Relaxed crystal structures

Ti5Sn2N3 (R-3m), relaxed in r2SCAN:
{"group": "R-3m", "cell": {"a": 3.086, "c": 48.367}, "sites": [["Ti", "3a", 0, 0, 0], ["Ti", "6c", 0, 0, 0.1898], ["Ti", "6c", 0, 0, 0.2856], ["Sn", "6c", 0, 0, 0.0956], ["N", "3b", 0, 0, 0.5], ["N", "6c", 0, 0, 0.3586]]}
